Relaxed structures: amorphous W50Ni32P18

A learned potential made each cell by melting and quenching, and DFT then relaxed it at 0 K.

A cell of the glass, with its volume free (32 Ni, 18 P and 50 W atoms), relaxed in r2SCAN:
100
Lattice="11.0811 0 0 0 11.0811 0 0 0 11.0811" pbc="T T T"
W 2.321 10.559 0.082
W 11.018 7.886 0.217
P 5.049 4.083 0.419
P 6.507 7.89 0.48
Ni 2.547 8.213 0.455
W 3.125 2.166 0.608
P 10.473 5.558 0.739
W 10.411 10.467 0.669
W 6.301 1.942 0.844
P 4.56 0.085 0.92
W 0.92 3.664 1.324
W 8.525 4.037 1.386
W 4.527 6.509 1.352
W 1.579 6.235 1.843
W 10.147 1.831 1.937
W 8.492 8.735 1.884
Ni 8.203 0.324 1.957
Ni 7.123 6.484 2.032
Ni 1.343 0.512 2.102
Ni 5.859 4.276 2.389
Ni 3.364 4.274 2.456
P 3.092 8.128 2.528
W 0.73 9.015 2.51
Ni 5.996 10.952 2.482
Ni 3.453 10.575 2.673
W 9.801 6.522 2.813
W 4.543 2.037 3.009
W 5.63 8.511 3.01
P 9.903 10.489 3.095
W 7.337 2.288 3.272
P 7.634 5.029 3.454
Ni 0.768 2.18 3.637
W 9.727 3.685 3.844
W 1.025 4.755 3.849
Ni 3.277 6.293 3.922
W 7.56 10.184 4.235
P 2.693 3.043 4.336
Ni 9.423 1.131 4.369
W 7.539 7.406 4.487
Ni 0.537 10.854 4.481
Ni 2.644 0.82 4.599
Ni 5.132 0.148 4.674
W 0.996 7.22 4.651
W 3.332 9.074 4.7
P 5.058 7.029 4.823
W 9.93 8.695 4.774
W 4.868 4.345 4.878
P 5.991 2.191 5.213
Ni 10.061 5.928 5.294
Ni 7.647 4.796 5.522
W 0.178 2.411 5.973
P 8.134 0.643 6.126
Ni 2.3 4.756 6.082
P 9.482 3.955 6.254
W 5.514 9.076 6.295
P 3.646 10.918 6.344
W 1.353 9.216 6.449
W 3.82 2.377 6.48
W 3.185 7.187 6.607
Ni 8.049 9.468 6.562
Ni 8.608 7.081 6.682
W 10.312 11.01 6.689
W 6.111 6.336 6.848
Ni 1.7 0.626 7.048
Ni 0.723 6.614 7.059
W 6.011 0.57 7.209
P 4.205 4.838 7.3
W 6.26 3.511 7.394
W 10.147 8.607 7.749
P 1.924 2.83 7.79
W 8.643 2.346 7.899
W 0.096 4.457 7.896
W 8.304 5.137 8.189
W 3.154 9.923 8.53
Ni 2.664 5.412 8.637
Ni 4.661 7.873 8.56
W 10.935 1.614 8.744
W 7.338 7.798 8.701
P 5.868 9.763 8.79
W 8.397 10.739 8.756
W 1.705 7.833 9.017
Ni 10.2 6.604 9.052
W 0.481 10.225 9.233
Ni 2.433 1.171 9.338
P 6.649 1.568 9.34
W 4.346 2.997 9.254
W 5.456 5.554 9.492
Ni 4.795 0.486 9.844
Ni 1.579 3.386 9.827
W 7.238 3.779 10.115
W 10.08 3.842 10.176
P 3.57 6.872 10.23
Ni 9.111 8.806 10.197
Ni 0.96 5.665 10.308
W 8.807 1.529 10.712
W 8.326 6.36 10.794
Ni 4.772 9.183 10.762
Ni 0.587 1.466 11.033
Ni 3.073 4.779 11.072
W 7.153 10.314 11.062

A cell of the glass, with its volume free (32 Ni, 18 P and 50 W atoms), relaxed in r2SCAN:
100
Lattice="11.0703 0 0 0 11.0703 0 0 0 11.0703" pbc="T T T"
P 9.966 8.566 0.074
P 1.317 0.62 0.169
W 4.171 6.605 0.221
P 6.91 3.594 0.314
W 5.809 9.299 0.417
Ni 4.82 3.956 0.492
W 5.592 1.337 0.558
W 1.376 8.831 0.562
Ni 3.535 10.834 0.668
P 2.784 4.668 0.826
W 9.255 4.263 0.89
W 8.049 10.719 1.147
W 10.255 1.32 1.297
W 2.956 2.234 1.381
W 10.617 6.769 1.644
W 8.091 7.742 1.737
P 5.653 7.369 1.929
W 0.818 4.499 2.129
Ni 2.178 6.885 2.054
W 10.344 9.731 2.159
W 3.623 8.874 2.339
W 6.637 5.159 2.353
W 7.776 2.549 2.461
W 1.622 10.856 2.462
P 6.472 0.517 2.678
Ni 5.138 3.004 2.925
Ni 6.172 9.501 2.932
P 1.044 2.141 3.014
W 3.998 5.358 3.012
W 4.157 0.625 3.083
Ni 10.12 2.998 3.058
W 9.183 5.283 3.448
Ni 2.695 3.285 3.735
Ni 0.994 8.313 3.663
Ni 9.562 7.775 3.789
Ni 10.625 0.686 3.9
P 1.566 6.07 3.907
Ni 5.294 7.562 3.975
W 8.373 10.449 3.959
P 2.606 9.824 4.463
Ni 6.42 1.502 4.573
W 6.818 4.098 4.746
Ni 7.491 6.676 4.723
P 10.519 9.506 4.735
P 6.914 8.855 4.939
W 2.077 0.954 5.033
W 0.292 4.279 4.987
W 8.858 2.542 5.183
W 3.156 7.651 5.177
W 4.216 2.459 5.394
Ni 5.2 5.776 5.354
W 4.839 10.338 5.45
W 2.889 4.951 5.722
P 11.058 1.897 5.811
W 0.142 6.78 5.808
Ni 8.968 5.108 5.96
Ni 9.833 0.052 6.12
P 7.686 0.523 6.064
W 8.946 8.102 6.282
Ni 5.73 7.888 6.431
W 0.883 9.575 6.73
Ni 1.662 2.94 6.809
Ni 5.387 4.078 6.96
W 5.722 1.404 7.233
Ni 7.547 3.349 7.197
W 7.013 5.907 7.327
P 1.935 7.561 7.334
W 3.16 0.726 7.388
W 3.836 9.162 7.537
W 10.181 3.561 7.569
W 4.103 6.2 7.653
W 6.884 9.956 7.691
W 1.249 5.338 7.89
W 0.335 0.906 7.983
Ni 3.63 3.253 8.014
Ni 9.644 6.125 8.049
Ni 9.602 9.8 8.064
W 8.738 1.258 8.271
P 8.096 7.709 8.49
P 1.21 3.075 9.047
W 0.101 7.973 9.046
W 5.598 7.864 9.125
Ni 5.482 5.001 9.303
Ni 5.94 2.599 9.361
W 8.286 4.201 9.378
Ni 2.625 7.534 9.38
W 1.924 10.264 9.377
W 4.825 10.847 9.422
Ni 2.982 4.736 9.714
P 7.245 0.006 9.896
W 3.133 1.771 9.908
Ni 10.303 2.449 10.03
W 10.885 4.928 10.048
Ni 7.988 8.951 10.181
W 10.183 10.843 10.313
Ni 9.159 6.663 10.464
P 3.634 8.962 10.581
Ni 8.11 1.824 10.773
W 6.795 6.245 10.96
Ni 1.496 6.25 11.001

A cell of the glass, with its volume free (32 Ni, 18 P and 50 W atoms), relaxed in r2SCAN:
100
Lattice="11.0742 0 0 0 11.0742 0 0 0 11.0742" pbc="T T T"
W 4.231 1.698 0.102
W 9.418 2.796 0.146
W 5.137 8.288 0.163
W 6.936 1.445 0.268
P 3.313 6.504 0.474
Ni 0.585 4.194 0.619
Ni 9.464 8.495 0.614
W 3.374 4.127 0.766
W 7.288 9.804 0.821
Ni 9.886 6.087 1.032
W 1.321 1.643 1.128
W 9.581 0.324 1.158
W 0.673 9.61 1.347
W 5.369 5.932 1.644
W 4.926 10.832 1.769
W 7.941 4.733 1.916
W 1.275 6.48 2.031
W 3.207 8.312 2.175
P 8.19 2.344 2.298
W 5.648 3.268 2.322
P 1.669 3.851 2.537
W 7.985 7.319 2.495
P 10.424 7.867 2.526
P 2.434 10.835 2.498
Ni 7.176 0.535 2.627
W 10.553 2.704 2.723
Ni 5.842 8.577 2.809
W 3.327 2.071 2.927
P 10.34 5.14 3.068
W 8.979 9.81 3.085
Ni 0 0.262 3.165
W 3.295 5.373 3.664
P 5.347 1.351 4.021
W 1.147 8.943 3.995
W 6.297 5.772 4.137
P 4.494 7.434 4.107
Ni 7.532 3.403 4.156
Ni 8.649 1.096 4.4
Ni 8.753 5.705 4.419
W 3.813 9.975 4.403
Ni 1.78 0.493 4.615
Ni 6.278 10.608 4.561
Ni 9.865 7.845 4.716
Ni 7.5 8.474 4.67
W 1.817 3.115 4.876
W 0.84 6.176 4.935
Ni 10.366 4.061 5.015
Ni 10.846 1.714 5.115
W 4.952 3.712 5.151
W 10.544 10.393 5.491
Ni 3.761 1.374 5.601
P 8.091 10.388 5.627
P 8.775 2.812 5.922
W 2.858 7.534 5.898
W 5.493 8.61 6.141
W 6.522 1.784 6.238
Ni 7.495 6.79 6.187
Ni 7.361 4.442 6.309
Ni 2.914 4.926 6.305
W 2.416 10.192 6.645
P 0.721 4.394 6.698
W 9.723 5.933 6.842
W 0.294 8.31 6.779
Ni 1.627 1.546 6.938
W 5.233 6.143 6.858
Ni 8.923 0.884 6.965
Ni 4.857 10.856 7.01
W 8.762 8.594 7.145
Ni 10.543 2.762 7.24
P 3.535 2.875 7.19
Ni 7.083 10.434 7.7
Ni 1.1 6.184 7.755
Ni 5.705 3.94 7.89
W 11.073 10.992 8.019
P 3.159 6.443 8.092
W 7.606 5.801 8.514
W 3.893 8.739 8.524
W 8.06 3.082 8.583
Ni 6.305 8.029 8.561
W 5.732 1.655 8.73
W 3.168 0.625 8.878
P 1.583 9.356 8.969
W 10.514 4.62 9.117
P 10.332 1.956 9.184
W 10.366 7.7 9.173
Ni 3.848 3.387 9.293
W 8.471 0.432 9.487
Ni 8.182 8.946 9.571
W 4.9 5.982 9.664
W 1.488 2.615 9.778
Ni 2.197 5.233 9.779
W 5.659 10.411 9.829
Ni 0.947 0.07 10.316
P 10.148 9.964 10.297
P 8.584 4.882 10.537
W 6.205 3.925 10.602
Ni 1.84 7.887 10.606
P 0.459 6.212 10.701
W 7.373 6.903 11.011
W 3.121 10.138 11.054

A cell of the glass, with its volume free (32 Ni, 18 P and 50 W atoms), relaxed in r2SCAN:
100
Lattice="11.0756 0 0 0 11.0756 0 0 0 11.0756" pbc="T T T"
W 9.823 10.873 0.114
W 8.038 3.61 0.284
Ni 10.225 8.436 0.373
W 1.386 9.648 0.404
P 6.734 5.818 0.535
W 9.345 5.992 0.574
W 6.299 8.24 0.642
Ni 3.108 7.556 0.666
W 2.764 2.863 0.83
W 0.742 1.228 0.899
W 0.056 3.934 0.978
Ni 4.969 1.211 1.088
P 5.541 3.346 1.139
W 7.316 0.056 1.392
W 0.803 6.617 1.441
W 4.405 5.419 1.461
P 8.526 9.022 1.52
W 4.325 9.699 1.552
W 9.516 1.784 2.241
Ni 2.818 0.651 2.41
Ni 6.921 2.399 2.381
Ni 8.842 4.35 2.502
Ni 2.202 4.764 2.453
Ni 7.443 6.627 2.544
P 2.155 9.528 2.799
Ni 5.012 7.379 2.95
Ni 1.227 2.629 3.036
P 9.687 6.433 3.011
W 10.995 8.613 3.014
P 5.341 0.491 3.131
W 4.122 2.821 3.07
W 6.686 9.269 3.198
Ni 9.189 10.388 3.22
W 2.544 7.196 3.42
Ni 11.009 4.71 3.493
W 0.576 0.156 3.651
Ni 7.381 0.705 4.009
Ni 4.24 5.241 4.016
P 8.307 2.947 4.072
W 4.19 9.628 4.245
P 6.27 5.987 4.373
Ni 6.194 3.617 4.607
W 8.55 8.068 4.651
Ni 2.604 1.617 4.829
W 1.957 4.487 4.909
W 8.534 5.317 4.946
W 0.162 6.82 4.961
W 9.729 1.189 5.1
Ni 1.664 9.081 5.196
P 0.572 2.557 5.3
P 4.158 3.116 5.519
W 5.219 0.88 5.56
W 4.735 7.392 5.633
W 10.326 9.58 5.745
P 8.032 10.654 5.788
Ni 2.398 6.787 5.925
Ni 6.355 9.341 5.858
P 2.954 10.808 5.915
Ni 10.682 4.492 6.062
W 7.517 2.112 6.315
Ni 3.875 5.019 6.457
W 0.848 0.41 6.667
W 7.152 6.929 6.658
Ni 6.686 4.455 6.877
Ni 4.316 9.523 7.021
P 1.006 8.022 7.132
W 2.187 2.858 7.267
P 8.781 4.633 7.293
W 9.847 6.931 7.305
Ni 8.297 9.122 7.345
Ni 10.57 2.644 7.643
Ni 5.094 2.755 7.564
W 1.296 5.414 7.827
W 6.489 0.126 7.886
W 9.283 0.475 8.055
W 3.649 0.685 8.067
Ni 5.304 5.944 8.058
W 3.27 7.243 8.273
P 3.548 4.625 8.538
W 5.935 8.46 8.537
W 7.657 2.955 8.803
W 10.581 9.407 8.754
W 2.208 9.551 8.76
W 0.849 0.801 9.25
W 7.471 6.119 9.254
W 10.043 4.78 9.37
Ni 3.431 2.713 9.535
Ni 1.059 3.365 9.614
P 5.482 1.609 9.663
P 9.451 7.385 9.658
W 0.869 7.219 9.847
W 7.991 9.402 9.925
W 5.558 4.174 9.984
Ni 7.679 0.838 10.119
W 9.885 2.226 10.213
Ni 4.876 6.685 10.272
P 4.076 8.893 10.257
Ni 5.634 10.553 10.394
W 3.125 0.321 10.688
W 2.522 5.246 10.682

A cell of the glass, with its volume free (32 Ni, 18 P and 50 W atoms), relaxed in r2SCAN:
100
Lattice="11.0899 0 0 0 11.0899 0 0 0 11.0899" pbc="T T T"
Ni 3.248 7.28 0.031
W 5.06 9.182 0.081
W 4.548 0.822 0.211
W 7.876 4.423 0.165
W 2.513 9.798 0.448
W 10.895 10.895 0.416
Ni 5.231 3.612 0.509
W 0.258 2.819 0.866
Ni 10.354 5.536 1.141
Ni 8.179 10.243 1.305
W 9.597 8.078 1.548
W 7.072 1.758 1.619
Ni 5.495 6.217 1.62
Ni 3.12 2.364 1.716
P 3.271 5.914 1.699
W 1.323 7.383 1.95
Ni 5.791 10.64 1.98
W 1.259 0.907 2.356
W 9.229 3.633 2.406
P 6.49 4.05 2.438
W 8.043 6.087 2.36
W 4.115 8.38 2.377
P 0.418 9.635 2.355
Ni 3.539 11.083 2.508
W 9.614 1.011 2.618
W 1.413 4.424 2.573
W 6.782 8.437 2.636
Ni 4.13 4.325 2.894
W 5.12 1.847 3.207
Ni 9.348 9.731 3.388
W 10.577 5.874 3.755
Ni 2.209 9.36 3.844
W 7.342 11.078 3.853
Ni 0.025 8.252 3.98
W 2.593 6.572 4.058
W 2.665 2.543 4.214
W 10.953 2.62 4.155
W 7.485 2.751 4.444
W 5.882 5.296 4.438
Ni 8.761 7.652 4.355
W 4.824 10.228 4.525
Ni 0.242 10.903 4.572
P 2.484 0.267 4.7
P 8.257 5.631 4.84
Ni 5.251 7.619 4.985
P 9.357 0.677 5.136
P 3.581 4.58 5.107
P 7.038 8.862 5.07
Ni 9.549 4.051 5.43
P 5.839 1.059 5.546
P 3.226 8.422 5.536
W 1.036 4.743 5.581
Ni 5.06 3.051 5.755
W 9.776 9.247 5.906
Ni 1.098 1.714 6.079
W 1.019 7.523 6.096
Ni 3.703 0.913 6.507
Ni 8.696 2.06 6.672
W 7.216 4.325 6.739
W 7.385 10.579 6.728
W 3.415 6.321 6.829
W 9.681 6.281 6.822
P 5.815 6.44 6.815
W 1.788 10.115 6.759
W 2.637 3.488 7.172
W 4.738 9.234 7.198
W 10.527 0.211 7.392
W 10.766 3.42 7.565
W 6.359 1.904 7.831
P 8.547 8.405 7.814
P 5.01 3.876 7.881
Ni 1.779 1.313 8.21
W 10.893 8.518 8.194
Ni 7.374 6.632 8.327
W 0.932 5.783 8.392
P 8.816 4.93 8.584
Ni 8.544 0.651 8.706
W 2.449 8.07 8.837
P 5.748 10.863 8.796
Ni 8.298 2.96 8.98
Ni 6.871 9.08 8.966
W 3.363 10.78 8.965
W 5.012 7.403 9.125
Ni 3.945 2.325 9.167
Ni 1.414 3.384 9.396
W 3.583 5.109 9.398
Ni 0.932 10.373 9.365
Ni 10.817 1.616 9.458
W 9.206 9.659 9.991
Ni 10.266 4.107 10.072
W 9.565 6.636 10.066
P 6.527 2.276 10.312
Ni 6.98 0.072 10.563
P 5.821 5.595 10.552
Ni 2.013 1.201 10.74
W 0.555 8.098 10.715
P 2.984 3.309 10.939
W 1.41 5.396 11.008
W 7.305 7.542 11.032
W 9.063 1.632 11.07

A cell of the glass, with its volume free (32 Ni, 18 P and 50 W atoms), relaxed in r2SCAN:
100
Lattice="11.0997 0 0 0 11.0997 0 0 0 11.0997" pbc="T T T"
Ni 4.955 1.954 0.019
W 5.434 7.608 0.116
P 6.928 2.758 0.29
Ni 0.079 1.192 0.564
P 2.291 4.675 0.561
P 9.3 4.869 0.895
W 10.189 9.915 0.897
Ni 3.809 9.153 0.988
W 5.876 10.623 0.969
W 8.494 1.012 1.134
W 0.322 5.856 1.098
Ni 1.406 8.436 1.193
W 8.28 7.179 1.274
W 4.13 3.745 1.698
Ni 5.818 5.702 1.709
P 1.354 10.707 1.651
W 3.671 0.694 1.802
Ni 10.305 3.139 1.867
W 3.286 6.671 1.888
Ni 7.718 3.946 2.043
W 1.77 2.571 2.077
P 10.44 7.852 2.093
W 6.076 1.907 2.484
W 6.139 8.31 2.557
W 8.361 9.802 2.833
W 10.355 0.776 3.139
P 0.625 4.439 3.096
Ni 9.68 5.3 3.185
W 3.002 9.241 3.216
Ni 7.329 5.978 3.542
Ni 1.808 0.445 3.632
W 1.014 6.847 3.592
W 0.172 9.465 3.711
W 5.336 10.72 3.746
P 7.889 0.893 3.806
W 5.537 4.174 3.991
P 8.038 3.853 4.114
W 2.85 4.582 4.135
W 3.663 2.104 4.233
P 3.385 7.031 4.249
W 9.056 7.67 4.162
Ni 0.765 2.555 4.388
Ni 9.377 2.333 4.952
Ni 6 1.761 5.105
Ni 0.126 4.795 5.161
Ni 4.683 8.614 5.165
W 7.172 9.377 5.202
P 6.587 6.903 5.329
Ni 3.411 10.808 5.351
Ni 9.622 10.033 5.484
W 2.048 8.792 5.645
W 8.995 5.379 5.824
Ni 10.935 7.642 5.832
W 0.951 0.592 5.987
Ni 7.932 0.659 6.048
Ni 1.792 6.237 6.003
Ni 7.205 3.579 6.094
W 4.28 6.104 6.289
W 2.071 3.603 6.474
P 3.198 1.453 6.624
W 4.672 3.637 6.694
Ni 10.844 2.909 6.781
W 5.517 10.738 6.85
W 8.644 7.703 6.929
P 9.866 0.694 7.105
Ni 6.076 8.091 7.18
P 6.468 1.809 7.295
Ni 6.71 5.673 7.334
P 3.951 8.575 7.364
W 11.051 9.708 7.534
W 10.849 5.804 7.665
W 8.645 2.513 8.024
W 7.932 9.956 7.962
W 2.632 10.563 8.013
Ni 2.533 5.325 8.147
W 1.673 7.764 8.126
P 8.478 4.935 8.424
W 4.41 1.484 8.701
P 0.801 3.896 8.653
W 0.697 1.447 8.873
W 4.626 6.684 8.9
W 6.261 3.578 9.054
W 7.392 7.256 9.316
W 5.467 9.508 9.256
W 9.942 8.485 9.493
W 9.63 0.278 9.672
W 6.866 0.766 9.705
W 3.532 3.828 9.759
Ni 3.183 8.735 9.904
P 0.462 6.836 9.984
Ni 9.571 5.908 10.053
W 1.145 10.195 10.183
W 9.31 2.808 10.52
Ni 2.561 6.556 10.488
Ni 3.813 10.957 10.458
Ni 2.455 1.724 10.757
Ni 0.726 3.365 10.764
P 5.239 5.157 10.752
Ni 7.423 4.985 10.928
W 7.821 9.442 10.921
